Relaxed point defects in CaSb2Br2 (R-3m)

Each is one defect in a periodic cell, named by the atoms that it adds and removes. Nearby atoms may have rearranged, and its site needn't be the most stable one. Unless it was free, the lattice is the bulk crystal's, which may come from another functional.

One interstitial Br atom (Br21Ca10Sb20, charge +1), loosely relaxed in r2SCAN+rVV10:
51
Lattice="-10.3675 3.5914 0 -4.147 -4.7885 -11.4825 0 -14.3656 0" pbc="T T T"
Ca -4.14 -4.816 -11.415
Br -6.245 -13.227 -10.133
Br -8.413 -9.571 -10.063
Br -4.086 -9.579 -10.104
Br -8.263 -16.744 -9.962
Br -10.355 -13.149 -9.961
Br -12.498 -9.532 -9.99
Br -10.423 -5.975 -9.97
Br -4.188 -16.717 -9.93
Br -6.259 -6.033 -9.883
Br -12.409 -2.469 -9.923
Br -6.216 -10.779 -7.731
Sb -10.351 -3.599 -6.709
Sb -6.195 -3.535 -6.684
Sb -12.408 0.008 -6.727
Sb -8.238 -14.297 -6.552
Sb -4.15 -14.283 -6.568
Sb -10.272 -10.765 -6.555
Sb -12.438 -7.181 -6.561
Sb -8.223 -7.209 -6.567
Sb -4.14 -7.217 -6.595
Sb -6.189 -10.752 -5.243
Sb -2.071 -15.609 -5.059
Sb -8.277 -4.736 -5.074
Sb -4.117 -4.747 -5.087
Sb -10.39 -1.221 -5.083
Sb -10.331 -8.366 -4.952
Sb -2.01 -8.346 -5.002
Sb -6.19 -1.214 -4.972
Sb -8.616 -12.158 -4.666
Sb -3.767 -12.146 -4.674
Sb -6.172 -7.957 -4.684
Br -4.207 -9.613 -1.752
Br -10.343 -6.035 -1.764
Br -2.118 -5.96 -1.765
Br -8.317 -2.374 -1.813
Br -6.163 -13.134 -1.713
Br -6.3 -5.95 -1.688
Br -4.163 -2.362 -1.703
Br -2.016 -13.29 -1.625
Br -8.317 -9.607 -1.628
Br -10.442 1.236 -1.635
Ca -2.074 -10.817 -0.189
Ca -4.185 -7.179 -0.174
Ca -10.39 -3.598 -0.212
Ca -8.284 0.007 -0.194
Ca -2.122 -3.608 -0.078
Ca -6.287 -3.543 -0.144
Ca -6.224 -10.777 -0.028
Ca -8.318 -7.172 -0.042
Ca -4.149 -0.023 -0.029

One interstitial Br atom (Br21Ca10Sb20, charge -1), relaxed in r2SCAN+rVV10:
51
Lattice="-10.3675 3.5914 0 -4.147 -4.7885 -11.4825 0 -14.3656 0" pbc="T T T"
Ca -12.45 -4.763 -11.473
Ca -6.263 -15.733 -11.079
Ca -4.343 -4.716 -11.137
Ca -8.195 -4.691 -11.035
Br -10.394 -13.05 -10.273
Br -8.242 -9.702 -10.214
Br -12.282 -9.594 -10.157
Br -4.199 -9.685 -10.076
Br -13.947 -12.8 -10.015
Br -6.257 -6.695 -9.957
Br -8.894 -16.373 -9.871
Br -6.237 -13.092 -9.914
Br -12.477 -2.366 -9.896
Br -10.43 -6.074 -9.846
Br -6.215 -3.608 -9.245
Sb -10.349 -10.764 -6.644
Sb -6.21 -10.715 -6.575
Sb -12.467 -7.18 -6.644
Sb -12.444 0.021 -6.563
Sb -8.218 -14.375 -6.485
Sb -4.195 -14.399 -6.506
Sb -8.268 -7.093 -6.394
Sb -4.173 -7.083 -6.422
Sb -10.297 -3.593 -6.423
Sb -6.255 -3.551 -5.951
Sb -2.028 -15.533 -4.977
Sb -4.145 -11.96 -4.982
Sb -8.297 -11.924 -4.981
Sb -10.443 -8.401 -4.996
Sb -2.093 -8.437 -4.96
Sb -6.217 -8.404 -4.855
Sb -10.368 -1.136 -4.92
Sb -3.965 -4.757 -4.715
Sb -6.206 -1 -4.66
Sb -8.445 -4.841 -4.595
Br -1.937 -6.223 -1.875
Br -6.011 -5.871 -1.933
Br -8.624 -9.63 -1.775
Br -4.046 -9.771 -1.672
Br -8.291 -2.34 -1.693
Br -4.111 -2.154 -1.66
Br -10.634 -6.084 -1.638
Br -10.275 1.339 -1.621
Br -2.158 -13.179 -1.469
Br -6.13 1.088 -1.504
Ca -8.204 -7.077 -0.547
Ca -2.039 -3.757 -0.468
Ca -6.438 -10.699 -0.343
Ca -4.073 -7.301 -0.284
Ca -6.117 -3.517 -0.198
Ca -10.322 -3.703 -0.102

Ca in place of one Sb atom (Br20Ca11Sb19, charge +1), relaxed in r2SCAN+rVV10:
50
Lattice="-10.3675 3.5914 0 -4.147 -4.7885 -11.4825 0 -14.3656 0" pbc="T T T"
Ca -8.29 -12.022 -11.399
Ca -6.163 -8.364 -11.348
Br -4.1 -16.722 -9.972
Br -12.39 -9.652 -9.994
Br -10.295 -5.987 -9.979
Br -8.264 -16.794 -9.948
Br -6.146 -13.166 -9.926
Br -10.441 -13.149 -9.945
Br -8.311 -9.581 -9.891
Br -4.087 -9.649 -9.898
Br -6.277 -5.921 -9.931
Br -12.449 -2.412 -9.899
Sb -6.241 -10.815 -6.601
Sb -10.394 -10.741 -6.565
Sb -8.397 -7.191 -6.592
Sb -8.289 -14.468 -6.514
Sb -4.103 -14.376 -6.509
Sb -12.569 -7.081 -6.483
Sb -5.966 -3.88 -6.473
Sb -10.442 -3.509 -6.547
Sb -4.442 -6.93 -6.45
Sb -12.588 0.04 -6.327
Sb -8.302 -12.001 -4.977
Sb -6.369 -8.431 -4.97
Sb -8.297 -4.807 -5.014
Sb -2.02 -15.478 -4.873
Sb -4.236 -11.963 -4.906
Sb -10.443 -8.331 -4.943
Sb -2.222 -8.179 -4.923
Sb -6.124 -1.366 -4.939
Sb -10.402 -1.19 -4.877
Ca -3.839 -4.851 -3.857
Br -6.031 -5.943 -1.786
Br -2.034 -13.159 -1.68
Br -8.282 -9.641 -1.686
Br -10.377 -5.957 -1.728
Br -4.054 -2.561 -1.737
Br -8.25 -2.401 -1.667
Br -6.238 1.197 -1.682
Br -4.152 -9.544 -1.62
Br -2.114 -5.932 -1.623
Br -10.4 1.161 -1.594
Ca -8.296 -7.212 -0.189
Ca -2.054 -10.775 -0.067
Ca -10.298 -3.623 -0.07
Ca -4.133 0.029 -0.149
Ca -10.355 -10.771 -0.027
Ca -6.222 -10.794 -0.018
Ca -6.208 -3.59 -0.035
Ca -8.274 -0.001 -0.039

Ca in place of one Sb atom (Br20Ca11Sb19, charge -1), relaxed in r2SCAN+rVV10:
50
Lattice="-10.3675 3.5914 0 -4.147 -4.7885 -11.4825 0 -14.3656 0" pbc="T T T"
Ca -10.38 -15.565 -11.471
Ca -6.22 -15.57 -11.471
Ca -12.441 -4.777 -11.466
Ca -4.148 -4.788 -11.456
Ca -8.286 -11.987 -11.448
Ca -10.368 -8.364 -11.449
Ca -6.204 -8.374 -11.437
Br -12.465 -9.6 -9.967
Br -8.306 -16.793 -9.932
Br -4.112 -16.735 -9.907
Br -10.404 -13.128 -9.927
Br -6.172 -13.139 -9.921
Br -8.298 -9.578 -9.883
Br -4.147 -9.641 -9.928
Br -10.321 -5.967 -9.915
Br -6.275 -5.966 -9.912
Br -12.448 -2.394 -9.865
Sb -8.293 -14.4 -6.533
Sb -4.107 -14.385 -6.5
Sb -6.257 -10.806 -6.508
Sb -10.372 -10.737 -6.54
Sb -12.419 -7.148 -6.494
Sb -8.264 -7.146 -6.477
Sb -6.263 -3.541 -6.508
Sb -4.176 -7.208 -6.424
Sb -10.43 -3.611 -6.436
Sb -12.486 -0.028 -6.292
Sb -8.352 -12.019 -4.956
Sb -2.027 -15.52 -4.884
Sb -4.149 -11.975 -4.943
Sb -10.35 -8.376 -4.929
Sb -6.243 -8.432 -4.902
Sb -2.142 -8.399 -4.852
Sb -8.295 -4.749 -4.906
Sb -10.319 -1.209 -4.87
Sb -6.22 -1.177 -4.931
Ca -4.334 -4.813 -4.41
Br -10.39 -6.003 -1.651
Br -6.126 -5.931 -1.685
Br -2.158 -5.932 -1.673
Br -4.137 -2.495 -1.678
Br -2.042 -13.154 -1.61
Br -8.301 -9.614 -1.616
Br -4.15 -9.568 -1.574
Br -8.242 -2.378 -1.604
Br -10.381 1.191 -1.57
Br -6.253 1.211 -1.62
Ca -8.306 -7.196 -0.094
Ca -10.365 -3.591 -0.114
Ca -4.148 0.013 -0.096

Ca in place of one Sb atom (Br20Ca11Sb19, charge +2, atomic moments summing to 0.4 μB), relaxed in r2SCAN+rVV10:
50
Lattice="-10.3675 3.5914 0 -4.147 -4.7885 -11.4825 0 -14.3656 0" pbc="T T T"
Ca -8.296 -12.03 -11.373
Ca -10.371 -8.367 -11.45
Ca -6.158 -8.361 -11.338
Br -8.287 -16.764 -9.96
Br -4.129 -16.757 -9.974
Br -12.413 -9.666 -9.961
Br -10.307 -5.954 -9.962
Br -10.454 -13.177 -9.931
Br -6.153 -13.181 -9.912
Br -8.301 -9.585 -9.867
Br -4.082 -9.637 -9.889
Br -6.265 -5.907 -9.948
Br -12.456 -2.392 -9.938
Sb -4.127 -14.374 -6.551
Sb -6.179 -10.774 -6.597
Sb -10.333 -10.73 -6.579
Sb -8.388 -7.195 -6.594
Sb -10.445 -3.56 -6.583
Sb -8.192 -14.488 -6.514
Sb -12.548 -7.07 -6.489
Sb -4.406 -6.847 -6.478
Sb -6.053 -3.929 -6.476
Sb -12.56 -0.023 -6.227
Sb -8.24 -11.994 -4.998
Sb -6.323 -8.368 -4.976
Sb -8.346 -4.833 -4.979
Sb -2.011 -15.468 -4.949
Sb -4.201 -11.97 -4.908
Sb -10.426 -8.331 -4.931
Sb -2.214 -8.166 -4.911
Sb -6.068 -1.398 -4.905
Sb -10.327 -1.228 -4.937
Ca -3.992 -4.839 -3.703
Br -2.057 -13.162 -1.714
Br -8.285 -9.616 -1.729
Br -10.379 -5.951 -1.72
Br -6.061 -5.933 -1.749
Br -4.074 -2.559 -1.713
Br -8.248 -2.418 -1.655
Br -6.24 1.184 -1.716
Br -4.152 -9.519 -1.64
Br -2.141 -5.927 -1.636
Br -10.413 1.14 -1.637
Ca -8.324 -7.226 -0.161
Ca -10.362 -10.776 -0.089
Ca -6.231 -10.793 -0.074
Ca -2.066 -10.779 -0.085
Ca -8.28 0.004 -0.057
Ca -4.142 0.049 -0.136
Ca -10.305 -3.623 -0.049

Ca in place of one Br atom (Br19Ca11Sb20, charge +1), relaxed in r2SCAN+rVV10:
50
Lattice="-10.3675 3.5914 0 -4.147 -4.7885 -11.4825 0 -14.3656 0" pbc="T T T"
Ca -10.375 -15.557 -11.451
Ca -6.237 -15.552 -11.459
Ca -12.457 -4.805 -11.451
Ca -4.169 -4.815 -11.436
Br -12.374 -9.546 -9.959
Br -8.302 -16.775 -9.861
Br -4.148 -16.75 -9.868
Br -10.307 -13.083 -9.938
Br -6.285 -13.077 -9.937
Br -4.276 -9.564 -9.944
Br -10.355 -6.099 -9.915
Br -6.278 -6.127 -9.93
Br -12.45 -2.412 -9.839
Ca -8.212 -9.525 -8.523
Sb -4.142 -14.366 -6.655
Sb -8.297 -14.339 -6.61
Sb -12.406 -7.181 -6.593
Sb -10.369 -3.578 -6.613
Sb -6.208 -3.579 -6.607
Sb -12.44 -0.027 -6.636
Sb -10.371 -10.776 -6.453
Sb -4.164 -7.203 -6.548
Sb -6.168 -10.783 -6.395
Sb -8.262 -7.14 -6.368
Sb -2.153 -15.627 -4.999
Sb -4.04 -12.053 -4.95
Sb -2.055 -8.388 -4.977
Sb -4.145 -4.782 -4.987
Sb -10.372 -1.191 -5.004
Sb -6.218 -1.175 -5.018
Sb -8.297 -12.024 -4.889
Sb -10.41 -8.365 -4.878
Sb -8.299 -4.661 -4.936
Sb -6.169 -8.377 -4.823
Br -6.298 -6.022 -1.77
Br -2.013 -6.046 -1.793
Br -4.174 -2.305 -1.774
Br -2.069 -13.176 -1.575
Br -8.314 -9.608 -1.585
Br -4.158 -9.619 -1.628
Br -10.391 -6.002 -1.617
Br -8.305 -2.364 -1.644
Br -10.334 1.215 -1.633
Br -6.245 1.199 -1.582
Ca -4.15 -7.102 -0.194
Ca -6.154 -3.635 -0.183
Ca -2.151 -3.641 -0.242
Ca -8.302 -7.186 -0.03
Ca -10.364 -3.59 -0.046
Ca -4.164 -0.011 -0.008

Ca in place of one Br atom (Br19Ca11Sb20, charge +3), loosely relaxed in r2SCAN+rVV10:
50
Lattice="-10.3675 3.5914 0 -4.147 -4.7885 -11.4825 0 -14.3656 0" pbc="T T T"
Ca -6.299 -15.709 -11.394
Ca -10.476 -15.669 -11.288
Ca -12.52 -12.001 -11.337
Br -4.621 -9.533 -10.371
Br -6.374 -6.38 -10.323
Br -6.371 -13.174 -9.942
Br -12.618 -9.469 -9.939
Br -10.514 -6.079 -9.939
Br -4.225 -16.845 -9.779
Br -10.372 -13.174 -9.812
Br -8.361 -2.558 -9.783
Br -12.645 -2.52 -9.784
Ca -5.936 -8.22 -8.16
Sb -4.122 -14.325 -6.653
Sb -10.276 -10.73 -6.66
Sb -12.405 -0.011 -6.686
Sb -8.26 -14.349 -6.643
Sb -6.16 -3.601 -6.551
Sb -12.387 -7.164 -6.519
Sb -10.311 -3.612 -6.508
Sb -6.115 -10.737 -6.283
Sb -8.231 -7.156 -6.244
Sb -3.991 -7.135 -6.045
Sb -2.026 -15.561 -5.12
Sb -8.317 -11.996 -4.98
Sb -6.193 -1.153 -5.029
Sb -10.355 -1.147 -5.026
Sb -4.014 -12.06 -4.883
Sb -10.389 -8.47 -4.898
Sb -4.043 -4.567 -4.86
Sb -1.851 -8.487 -4.758
Sb -8.215 -4.676 -4.838
Sb -6.186 -8.38 -4.589
Br -10.088 1.444 -1.893
Br -2.334 -6.227 -1.823
Br -4.501 -2.36 -1.773
Br -8.621 -2.309 -1.756
Br -2.153 -13.283 -1.587
Br -4.252 -9.896 -1.608
Br -10.441 -6.21 -1.597
Br -6.339 1.224 -1.616
Br -8.26 -9.565 -1.498
Br -6.286 -5.983 -1.513
Ca -2.005 -3.503 -1.208
Ca -4.289 -7.505 -0.203
Ca -0.206 -7.349 -0.198
Ca -6.598 -3.495 -0.231
Ca -8.386 0.021 -0.055
Ca -4.328 -0.014 -0.072
Ca -0.014 -14.341 -0.016

Ca in place of one Br atom (Br19Ca11Sb20, charge -1), relaxed in r2SCAN+rVV10:
50
Lattice="-10.3675 3.5914 0 -4.147 -4.7885 -11.4825 0 -14.3656 0" pbc="T T T"
Ca -6.226 -15.515 -11.404
Ca -8.299 -4.783 -11.427
Ca -4.149 -4.825 -11.382
Br -12.346 -9.53 -10.025
Br -4.211 -9.548 -10.002
Br -10.376 -6.105 -9.956
Br -4.114 -16.736 -9.851
Br -10.358 -13.115 -9.921
Br -6.206 -13.064 -9.908
Br -6.258 -6.111 -9.9
Br -12.391 -2.448 -9.882
Br -8.316 -16.733 -9.848
Ca -8.465 -9.166 -8.398
Sb -4.117 -14.33 -6.707
Sb -6.318 -10.711 -6.707
Sb -12.48 -7.147 -6.732
Sb -12.482 -0.224 -6.692
Sb -8.322 -14.33 -6.607
Sb -10.303 -3.588 -6.553
Sb -10.461 -10.895 -6.534
Sb -4.224 -7.263 -6.501
Sb -6.265 -3.591 -6.506
Sb -8.198 -7.034 -6.207
Sb -2.221 -15.763 -5.152
Sb -6.175 -1.083 -5.059
Sb -8.264 -11.938 -5.026
Sb -2.045 -8.434 -5.03
Sb -4.172 -4.84 -4.964
Sb -10.388 -1.186 -4.997
Sb -10.783 -8.545 -4.924
Sb -6.189 -8.548 -4.869
Sb -3.494 -12.312 -4.808
Sb -8.313 -4.637 -4.788
Br -6.263 -6.087 -1.769
Br -4.125 -2.22 -1.777
Br -2.03 -6.047 -1.75
Br -8.28 -2.351 -1.683
Br -8.342 -9.613 -1.579
Br -10.394 -6.013 -1.611
Br -10.367 1.243 -1.624
Br -6.187 1.22 -1.589
Br -4.115 -9.52 -1.544
Br -2.046 -13.156 -1.441
Ca -6.092 -3.648 -0.253
Ca -2.194 -3.644 -0.179
Ca -8.293 -7.185 -0.052
Ca -10.343 -3.572 -0.08
Ca -8.297 -0.002 -0.052
Ca -6.207 -10.741 -0.014
Ca -4.141 -6.994 -0.009

Ca in place of one Br atom (Br19Ca11Sb20, charge +2, atomic moments summing to 0.2 μB), relaxed in r2SCAN+rVV10:
50
Lattice="-10.3675 3.5914 0 -4.147 -4.7885 -11.4825 0 -14.3656 0" pbc="T T T"
Ca -10.382 -15.58 -11.431
Ca -6.228 -15.577 -11.445
Ca -12.453 -4.793 -11.413
Ca -4.154 -4.795 -11.413
Br -10.277 -13.058 -9.952
Br -6.338 -13.057 -9.951
Br -4.336 -9.552 -9.953
Br -12.346 -9.522 -9.972
Br -10.339 -6.15 -9.924
Br -6.288 -6.182 -9.945
Br -8.299 -16.785 -9.847
Br -4.136 -16.739 -9.849
Br -12.454 -2.411 -9.811
Ca -8.177 -9.492 -8.367
Sb -4.157 -14.365 -6.683
Sb -12.439 -0.033 -6.677
Sb -8.297 -14.328 -6.598
Sb -12.386 -7.181 -6.577
Sb -10.377 -3.582 -6.622
Sb -6.206 -3.581 -6.641
Sb -4.159 -7.211 -6.547
Sb -10.341 -10.762 -6.408
Sb -6.168 -10.781 -6.335
Sb -8.266 -7.136 -6.302
Sb -2.156 -15.628 -5.045
Sb -4.034 -12.066 -4.958
Sb -2.05 -8.383 -4.966
Sb -4.144 -4.775 -5.016
Sb -10.389 -1.188 -5.022
Sb -6.215 -1.191 -5.032
Sb -8.291 -4.639 -4.947
Sb -8.291 -12.04 -4.839
Sb -10.418 -8.36 -4.819
Sb -6.143 -8.36 -4.782
Br -6.279 -6.003 -1.76
Br -2.051 -6.033 -1.782
Br -4.173 -2.33 -1.771
Br -4.158 -9.725 -1.672
Br -8.401 -2.308 -1.684
Br -10.254 1.269 -1.666
Br -2.059 -13.194 -1.568
Br -8.3 -9.601 -1.57
Br -10.397 -5.995 -1.606
Br -6.249 1.178 -1.564
Ca -2.042 -3.574 -0.356
Ca -4.164 -7.246 -0.309
Ca -6.277 -3.563 -0.298
Ca -8.307 -7.182 -0.024
Ca -0.024 -7.186 -0.034
Ca -4.159 -0.009 -0.002

Sb in place of one Ca atom (Br20Ca9Sb21, charge -1), relaxed in r2SCAN+rVV10:
50
Lattice="-10.3675 3.5914 0 -4.147 -4.7885 -11.4825 0 -14.3656 0" pbc="T T T"
Sb -4.151 -19.098 -11.455
Ca -8.298 -12.021 -11.425
Ca -6.207 -8.373 -11.449
Ca -10.533 -15.613 -11.256
Ca -12.44 -4.669 -11.18
Br -8.139 -16.803 -9.996
Br -6.191 -13.331 -9.995
Br -10.168 -6.016 -9.954
Br -4.164 -16.666 -9.893
Br -12.413 -9.556 -9.922
Br -8.327 -9.563 -9.899
Br -10.432 -13.109 -9.808
Br -4.208 -9.632 -9.798
Br -6.225 -5.987 -9.849
Br -11.865 -2.716 -9.229
Sb -6.329 -10.744 -6.772
Sb -8.297 -14.385 -6.561
Sb -4.142 -14.394 -6.571
Sb -4.142 -7.18 -6.604
Sb -12.433 0.01 -6.574
Sb -10.394 -10.748 -6.528
Sb -12.413 -7.178 -6.549
Sb -8.308 -7.108 -6.457
Sb -6.25 -3.602 -6.476
Sb -10.232 -3.642 -6.386
Sb -4.291 -11.913 -5.109
Sb -8.268 -11.958 -5.011
Sb -6.209 -8.457 -5.027
Sb -4.122 -4.814 -4.964
Sb -2.083 -15.579 -4.924
Sb -10.382 -8.381 -4.889
Sb -2.108 -8.383 -4.947
Sb -10.377 -1.164 -4.918
Sb -6.221 -1.174 -4.927
Sb -8.197 -4.814 -4.723
Br -2.681 -12.884 -2.281
Br -10.306 -5.945 -1.691
Br -4.072 -2.451 -1.681
Br -8.293 -9.55 -1.634
Br -6.179 -6.006 -1.598
Br -2.092 -5.992 -1.568
Br -4.341 -9.569 -1.528
Br -8.323 -2.251 -1.507
Br -10.335 1.178 -1.536
Br -6.384 1.239 -1.49
Ca -2.063 -10.942 -0.318
Ca -4.003 0.049 -0.224
Ca -6.204 -3.552 -0.077
Ca -8.296 -7.172 -0.032
Ca -0.003 -7.188 -0.006

Sb in place of one Ca atom (Br20Ca9Sb21, charge -3), loosely relaxed in r2SCAN+rVV10:
50
Lattice="-10.3675 3.5914 0 -4.147 -4.7885 -11.4825 0 -14.3656 0" pbc="T T T"
Ca -12.45 -12.064 -11.407
Ca -8.272 -11.88 -11.388
Ca -14.481 -8.292 -11.411
Ca -12.277 -4.731 -11.384
Ca -6.124 -15.495 -11.301
Ca -10.316 -8.396 -11.2
Br -12.387 -2.329 -9.981
Br -8.252 -16.8 -9.919
Br -4.107 -9.461 -9.878
Br -10.191 -5.903 -9.856
Br -4.123 -16.748 -9.826
Br -10.298 -13.177 -9.802
Br -6.186 -13.046 -9.798
Br -12.483 -9.604 -9.758
Br -8.109 -9.517 -9.82
Br -6.401 -6.093 -9.592
Sb -4.163 -7.183 -6.701
Sb -10.408 -3.634 -6.73
Sb -8.415 -7.251 -6.555
Sb -6.254 -3.569 -6.594
Sb -4.326 -14.269 -6.537
Sb -6.331 -10.772 -6.531
Sb -12.457 0.019 -6.513
Sb -8.295 -14.368 -6.427
Sb -12.483 -7.26 -6.444
Sb -10.496 -10.835 -6.304
Sb -6.232 -8.316 -5.018
Sb -2.103 -8.337 -5.036
Sb -8.377 -4.809 -5.049
Sb -4.201 -4.848 -5.028
Sb -10.454 -1.355 -5.007
Sb -4.298 -11.931 -4.894
Sb -6.245 -1.259 -4.869
Sb -8.32 -11.979 -4.797
Sb -10.406 -8.4 -4.779
Sb -2.193 -15.567 -4.63
Br -10.003 0.432 -1.969
Sb -0.768 -14.934 -1.867
Br -2.394 -12.584 -1.881
Br -7.894 -9.336 -1.753
Br -4.323 -2.555 -1.572
Br -6.081 1.13 -1.586
Br -4.016 -9.437 -1.495
Br -10.322 -5.9 -1.511
Br -2.064 -5.918 -1.51
Br -6.216 -5.901 -1.442
Br -8.15 -2.485 -1.437
Ca -6.198 -10.764 -0.054
Ca -1.893 -3.243 -0.145
Ca -3.762 -0.06 -0.149

Sb in place of one Ca atom (Br20Ca9Sb21, charge -2, atomic moments summing to 0.4 μB), relaxed in r2SCAN+rVV10:
50
Lattice="-10.3675 3.5914 0 -4.147 -4.7885 -11.4825 0 -14.3656 0" pbc="T T T"
Ca -12.454 -12.064 -11.402
Ca -8.263 -11.893 -11.371
Ca -14.474 -8.306 -11.397
Ca -12.274 -4.742 -11.37
Ca -6.13 -15.486 -11.303
Ca -10.311 -8.402 -11.224
Br -12.427 -2.332 -9.981
Br -8.256 -16.794 -9.909
Br -4.105 -9.47 -9.868
Br -4.137 -16.755 -9.831
Br -10.306 -13.179 -9.794
Br -6.171 -13.064 -9.755
Br -12.466 -9.608 -9.754
Br -8.108 -9.515 -9.821
Br -10.189 -5.918 -9.847
Br -6.362 -6.072 -9.632
Sb -4.173 -7.182 -6.69
Sb -10.416 -3.641 -6.735
Sb -6.32 -10.762 -6.559
Sb -8.386 -7.231 -6.563
Sb -6.258 -3.569 -6.594
Sb -8.32 -14.353 -6.464
Sb -12.481 -7.24 -6.478
Sb -12.486 0.008 -6.49
Sb -4.225 -14.327 -6.407
Sb -10.426 -10.791 -6.37
Sb -6.228 -8.338 -5.006
Sb -2.108 -8.344 -5.034
Sb -4.235 -4.857 -4.989
Sb -8.381 -4.793 -5.044
Sb -10.428 -1.352 -5.01
Sb -4.284 -11.89 -4.884
Sb -6.295 -1.256 -4.86
Sb -8.306 -11.97 -4.819
Sb -10.393 -8.373 -4.808
Sb -2.115 -15.572 -4.727
Br -10.028 0.47 -1.968
Sb -0.809 -14.914 -1.909
Br -2.418 -12.591 -1.894
Br -7.945 -9.368 -1.733
Br -4.297 -2.531 -1.588
Br -6.1 1.139 -1.587
Br -4.036 -9.446 -1.486
Br -10.323 -5.906 -1.512
Br -2.055 -5.94 -1.509
Br -6.208 -5.926 -1.444
Br -8.159 -2.474 -1.437
Ca -1.905 -3.287 -0.121
Ca -3.803 -0.044 -0.123
Ca -6.215 -10.766 -0.035

Sb in place of one Br atom (Br19Ca10Sb21, charge -2), relaxed in r2SCAN+rVV10:
50
Lattice="-10.3675 3.5914 0 -4.147 -4.7885 -11.4825 0 -14.3656 0" pbc="T T T"
Ca -8.305 -11.896 -11.117
Ca -10.32 -8.407 -11.119
Ca -6.299 -8.414 -11.12
Br -12.446 -2.391 -9.95
Br -4.172 -16.774 -9.932
Br -8.301 -16.743 -9.933
Br -4.001 -9.607 -9.85
Br -10.498 -13.296 -9.831
Br -6.125 -13.293 -9.837
Br -12.597 -9.634 -9.822
Br -10.411 -5.802 -9.838
Br -6.179 -5.812 -9.837
Sb -8.317 -9.576 -9.102
Sb -10.395 -10.789 -6.87
Sb -6.215 -10.792 -6.874
Sb -8.301 -7.172 -6.875
Sb -8.299 -14.444 -6.577
Sb -12.502 -7.174 -6.59
Sb -4.12 -7.141 -6.581
Sb -4.119 -14.35 -6.471
Sb -10.337 -3.591 -6.488
Sb -6.229 -3.576 -6.467
Sb -12.45 0.022 -6.475
Sb -8.312 -11.915 -5.225
Sb -10.315 -8.428 -5.216
Sb -6.312 -8.435 -5.219
Sb -2.099 -8.4 -4.963
Sb -2.045 -15.551 -4.889
Sb -4.176 -11.934 -4.933
Sb -8.294 -4.842 -4.905
Sb -4.157 -4.806 -4.895
Sb -10.368 -1.198 -4.902
Sb -6.225 -1.164 -4.901
Br -8.297 -9.557 -1.652
Br -6.205 1.202 -1.653
Br -2.09 -13.17 -1.643
Br -10.357 -5.987 -1.635
Br -4.16 -9.44 -1.525
Br -8.199 -2.474 -1.507
Br -10.487 1.137 -1.526
Br -6.16 -5.953 -1.417
Br -2.149 -5.945 -1.419
Br -4.154 -2.473 -1.413
Ca -10.368 -10.776 -0.068
Ca -6.223 -10.77 -0.065
Ca -2.086 -10.769 -0.065
Ca -8.304 -0.003 -0.082
Ca -8.293 -7.177 0
Ca -0.013 -7.176 -0.015
Ca -4.151 -0.01 -0.011

Sb in place of one Br atom (Br19Ca10Sb21, charge -1, atomic moments summing to 0.4 μB), relaxed in r2SCAN+rVV10:
50
Lattice="-10.3675 3.5914 0 -4.147 -4.7885 -11.4825 0 -14.3656 0" pbc="T T T"
Ca -12.414 -11.974 -11.477
Ca -14.487 -8.385 -11.434
Ca -8.266 -11.955 -11.147
Ca -10.285 -8.413 -11.086
Ca -6.218 -8.404 -11.134
Br -4.151 -16.797 -9.951
Br -12.429 -2.374 -9.971
Br -8.285 -16.741 -9.95
Br -6.153 -5.807 -9.857
Br -10.465 -13.303 -9.831
Br -6.104 -13.306 -9.796
Br -12.532 -9.657 -9.772
Br -3.965 -9.603 -9.801
Br -10.349 -5.812 -9.827
Sb -8.246 -9.615 -9.058
Sb -6.448 -10.669 -6.95
Sb -10.503 -10.813 -6.719
Sb -12.442 -7.162 -6.683
Sb -8.359 -7.078 -6.744
Sb -4.164 -14.457 -6.566
Sb -8.351 -14.434 -6.571
Sb -4.16 -7.127 -6.623
Sb -10.377 -3.562 -6.499
Sb -6.269 -3.588 -6.471
Sb -12.483 0.015 -6.461
Sb -8.367 -11.925 -5.168
Sb -4.232 -11.943 -5.212
Sb -6.337 -8.373 -5.193
Sb -10.373 -8.406 -5.133
Sb -2.147 -8.412 -5.01
Sb -2.137 -15.569 -4.852
Sb -8.35 -4.786 -4.873
Sb -4.196 -4.823 -4.896
Sb -10.406 -1.196 -4.879
Sb -6.262 -1.174 -4.915
Br -2.083 -13.151 -1.692
Br -8.269 -9.538 -1.685
Br -6.186 1.192 -1.679
Br -4.12 -9.45 -1.558
Br -10.324 -5.961 -1.613
Br -8.152 -2.498 -1.454
Br -10.442 1.111 -1.545
Br -2.093 -5.959 -1.392
Br -6.111 -5.934 -1.378
Br -4.126 -2.516 -1.38
Ca -10.347 -10.774 -0.119
Ca -6.201 -10.768 -0.094
Ca -2.057 -10.772 -0.068
Ca -8.259 -0.003 -0.062
Ca -4.119 -0.002 -0.037
